Relaxed structures: KNa2Cu3P2

One point defect at a time was put into KNa2Cu3P2: P vacancy; H interstitial. The perfect cell has 32 atoms. Its lattice was held, and the atoms relaxed.

KNa2Cu3P2 (R-3m), relaxed in PBEsol:
{"group": "R-3m", "cell": {"a": 5.242, "c": 19.257}, "sites": [["Cu", "9d", 0, 0.5, 0.5], ["K", "3a", 0, 0, 0], ["Na", "6c", 0, 0, 0.4107], ["P", "6c", 0, 0, 0.252]]}

A neutral P vacancy in KNa2Cu3P2 (R-3m), 32-atom cell, relaxed in r2SCAN:
{"group": "R3m", "cell": {"a": 10.532, "c": 19.44}, "sites": [["Cu", "9b", 0.0837, 0.1674, 0.6669], ["Cu", "9b", 0.153, 0.0765, 0.3409], ["Cu", "18c", 0.002, 0.2538, 0.9981], ["K", "3a", 0, 0, 0.5019], ["K", "9b", 0.0013, 0.5006, 0.4989], ["Na", "3a", 0, 0, 0.076], ["Na", "3a", 0, 0, 0.9073], ["Na", "9b", 0.0013, 0.5006, 0.0902], ["Na", "9b", 0.1672, 0.3345, 0.2465], ["P", "3a", 0, 0, 0.7511], ["P", "9b", 0.0006, 0.5003, 0.2478], ["P", "9b", 0.006, 0.503, 0.7511]]}

A neutral P vacancy in KNa2Cu3P2 (R-3m), 32-atom cell, relaxed in PBEsol:
{"group": "R3m", "cell": {"a": 10.484, "c": 19.257}, "sites": [["Cu", "9b", 0.0836, 0.1672, 0.6667], ["Cu", "9b", 0.1534, 0.0767, 0.3406], ["Cu", "18c", 0.0017, 0.2532, 0.9982], ["K", "3a", 0, 0, 0.5021], ["K", "9b", 0.0025, 0.5012, 0.4988], ["Na", "3a", 0, 0, 0.0772], ["Na", "3a", 0, 0, 0.9085], ["Na", "9b", 0.0001, 0.5, 0.9136], ["Na", "9b", 0.0007, 0.5004, 0.0895], ["P", "3a", 0, 0, 0.7518], ["P", "9b", 0.0007, 0.5004, 0.247], ["P", "9b", 0.0052, 0.5026, 0.7517]]}

A neutral H interstitial in KNa2Cu3P2 (R-3m), 32-atom cell, relaxed in r2SCAN:
33
Lattice="0 6.0806 6.4801 -5.2659 -3.0403 6.4801 5.2659 -3.0403 6.4801" pbc="T T T"
Cu -1.276 0.765 3.202
P 0.04 -0.015 4.841
Na -2.597 -1.512 4.954
Na 2.677 -1.512 4.954
Na 0.04 3.03 4.959
K 0.04 -3.012 6.512
K -2.574 1.529 6.456
Na 0.04 0.02 7.948
P -2.592 -1.508 8.041
P 2.672 -1.508 8.041
P 0.04 3.048 8.009
Cu 0.04 4.596 9.631
Cu 0.04 -4.54 9.677
Cu -3.91 -2.275 9.683
Cu -1.279 -2.263 9.693
Cu 1.358 -2.263 9.693
Cu -2.627 0.005 9.687
Cu 2.706 0.005 9.687
Cu -1.264 2.28 9.749
Cu 1.344 2.28 9.749
H 0.04 2.046 10.701
P 0.04 -3.031 11.332
P -2.678 1.512 11.338
P 2.757 1.512 11.338
Na 0.04 -0.03 11.482
K -2.612 -1.511 12.936
K -5.226 3.049 12.927
Na 0.04 -3.023 14.413
Na -2.606 1.509 14.416
Na 2.686 1.509 14.416
P 0.04 0.033 14.497
Cu -1.275 -0.743 16.141
Cu 1.355 -0.743 16.141

A neutral H interstitial in KNa2Cu3P2 (R-3m), 32-atom cell, relaxed in PBEsol:
33
Lattice="0 6.0527 6.419 -5.2418 -3.0264 6.419 5.2418 -3.0264 6.419" pbc="T T T"
Cu -1.27 0.759 3.172
P 0.04 -0.018 4.808
Na -2.58 -1.508 4.895
Na 2.66 -1.508 4.895
Na 0.04 3.015 4.889
K -2.564 1.52 6.393
K 0.04 -2.992 6.474
Na 0.04 0.022 7.884
P 0.04 3.034 7.906
P -2.579 -1.505 7.952
P 2.659 -1.505 7.952
Cu 0.04 4.566 9.542
Cu -3.892 -2.267 9.591
Cu -1.272 -2.256 9.603
Cu 1.352 -2.256 9.603
Cu -2.605 0.004 9.593
Cu 2.685 0.004 9.593
Cu -3.889 2.281 9.575
Cu -1.259 2.276 9.641
Cu 1.338 2.276 9.641
H 0.04 2.106 10.624
P 0.04 -3.021 11.242
P -2.642 1.503 11.244
P 2.722 1.503 11.244
Na 0.04 -0.026 11.355
K -2.599 -1.507 12.812
K -5.202 3.029 12.802
Na 0.04 -3.014 14.291
Na -2.591 1.502 14.293
Na 2.67 1.502 14.293
P 0.04 0.026 14.355
Cu -1.273 -0.746 15.994
Cu 0.04 1.528 16.01
